Relaxed structures: Sr2OTe

In Sr2OTe, one Te atom in 8 was replaced by P, I or Bi. All runs used one cell of 32 atoms, in which the atoms and the lattice relaxed.

P substituting for Te in Sr2OTe (P4/nmm), 1 in 8, spin-polarized, relaxed in r2SCAN:
{"group": "I4mm", "cell": {"a": 9.546, "c": 18.933}, "sites": [["O", "2a", 0, 0, 0.0422], ["O", "2a", 0, 0, 0.5388], ["O", "4b", 0, 0.5, 0.0414], ["O", "8c", 0.2483, 0.2483, 0.4591], ["P", "2a", 0, 0, 0.346], ["Sr", "2a", 0, 0, 0.166], ["Sr", "2a", 0, 0, 0.6658], ["Sr", "4b", 0, 0.5, 0.1657], ["Sr", "8c", 0.2424, 0.2424, 0.3348], ["Sr", "8d", 0, 0.2496, 0.9985], ["Sr", "8d", 0, 0.2513, 0.5005], ["Te", "2a", 0, 0, 0.8462], ["Te", "4b", 0, 0.5, 0.3465], ["Te", "8c", 0.2495, 0.2495, 0.1541]]}

P substituting for Te in Sr2OTe (P4/nmm), 1 in 8, spin-polarized, relaxed in PBEsol:
{"group": "I4mm", "cell": {"a": 9.448, "c": 18.656}, "sites": [["O", "2a", 0, 0, 0.0431], ["O", "2a", 0, 0, 0.5395], ["O", "4b", 0, 0.5, 0.0416], ["O", "8c", 0.2486, 0.2486, 0.4588], ["P", "2a", 0, 0, 0.3466], ["Sr", "2a", 0, 0, 0.1679], ["Sr", "2a", 0, 0, 0.6665], ["Sr", "4b", 0, 0.5, 0.1663], ["Sr", "8c", 0.2418, 0.2418, 0.3341], ["Sr", "8d", 0, 0.2496, 0.9987], ["Sr", "8d", 0, 0.251, 0.5001], ["Te", "2a", 0, 0, 0.847], ["Te", "4b", 0, 0.5, 0.3472], ["Te", "8c", 0.2496, 0.2496, 0.1531]]}

I substituting for Te in Sr2OTe (P4/nmm), 1 in 8, relaxed in r2SCAN:
{"group": "I4mm", "cell": {"a": 9.573, "c": 18.985}, "sites": [["I", "2a", 0, 0, 0.3434], ["O", "2a", 0, 0, 0.0386], ["O", "2a", 0, 0, 0.5387], ["O", "4b", 0, 0.5, 0.042], ["O", "8c", 0.2474, 0.2474, 0.4585], ["Sr", "2a", 0, 0, 0.1609], ["Sr", "2a", 0, 0, 0.6648], ["Sr", "4b", 0, 0.5, 0.1669], ["Sr", "8c", 0.2439, 0.2439, 0.8343], ["Sr", "8d", 0, 0.2511, 0.9991], ["Sr", "8d", 0, 0.2524, 0.5029], ["Te", "2a", 0, 0, 0.8466], ["Te", "4b", 0, 0.5, 0.3469], ["Te", "8c", 0.2492, 0.2492, 0.1542]]}

I substituting for Te in Sr2OTe (P4/nmm), 1 in 8, relaxed in PBEsol:
{"group": "I4mm", "cell": {"a": 9.472, "c": 18.727}, "sites": [["I", "2a", 0, 0, 0.3442], ["O", "2a", 0, 0, 0.039], ["O", "2a", 0, 0, 0.5391], ["O", "4b", 0, 0.5, 0.0424], ["O", "8c", 0.2474, 0.2474, 0.4581], ["Sr", "2a", 0, 0, 0.1618], ["Sr", "2a", 0, 0, 0.6654], ["Sr", "4b", 0, 0.5, 0.1675], ["Sr", "8c", 0.244, 0.244, 0.8336], ["Sr", "8d", 0, 0.251, 0.9992], ["Sr", "8d", 0, 0.2524, 0.5028], ["Te", "2a", 0, 0, 0.8474], ["Te", "4b", 0, 0.5, 0.3476], ["Te", "8c", 0.2492, 0.2492, 0.1534]]}

Bi substituting for Te in Sr2OTe (P4/nmm), 1 in 8, spin-polarized, relaxed in r2SCAN:
{"group": "I4mm", "cell": {"a": 9.607, "c": 19.003}, "sites": [["Bi", "2a", 0, 0, 0.3488], ["O", "2a", 0, 0, 0.0416], ["O", "2a", 0, 0, 0.5359], ["O", "4b", 0, 0.5, 0.0416], ["O", "8c", 0.2486, 0.2486, 0.9597], ["Sr", "2a", 0, 0, 0.1641], ["Sr", "2a", 0, 0, 0.6623], ["Sr", "4b", 0, 0.5, 0.1657], ["Sr", "8c", 0.2476, 0.2476, 0.8355], ["Sr", "8d", 0, 0.2499, 0.0007], ["Sr", "8d", 0, 0.2529, 0.4987], ["Te", "2a", 0, 0, 0.8449], ["Te", "4b", 0, 0.5, 0.3468], ["Te", "8c", 0.2499, 0.2499, 0.654]]}

Bi substituting for Te in Sr2OTe (P4/nmm), 1 in 8, spin-polarized, relaxed in PBEsol:
{"group": "I4mm", "cell": {"a": 9.499, "c": 18.77}, "sites": [["Bi", "2a", 0, 0, 0.3483], ["O", "2a", 0, 0, 0.0416], ["O", "2a", 0, 0, 0.5378], ["O", "4b", 0, 0.5, 0.0419], ["O", "8c", 0.2487, 0.2487, 0.9593], ["Sr", "2a", 0, 0, 0.1649], ["Sr", "2a", 0, 0, 0.6636], ["Sr", "4b", 0, 0.5, 0.1661], ["Sr", "8c", 0.2477, 0.2477, 0.8347], ["Sr", "8d", 0, 0.2501, 0.0007], ["Sr", "8d", 0, 0.2519, 0.4989], ["Te", "2a", 0, 0, 0.8458], ["Te", "4b", 0, 0.5, 0.3474], ["Te", "8c", 0.2498, 0.2498, 0.6531]]}
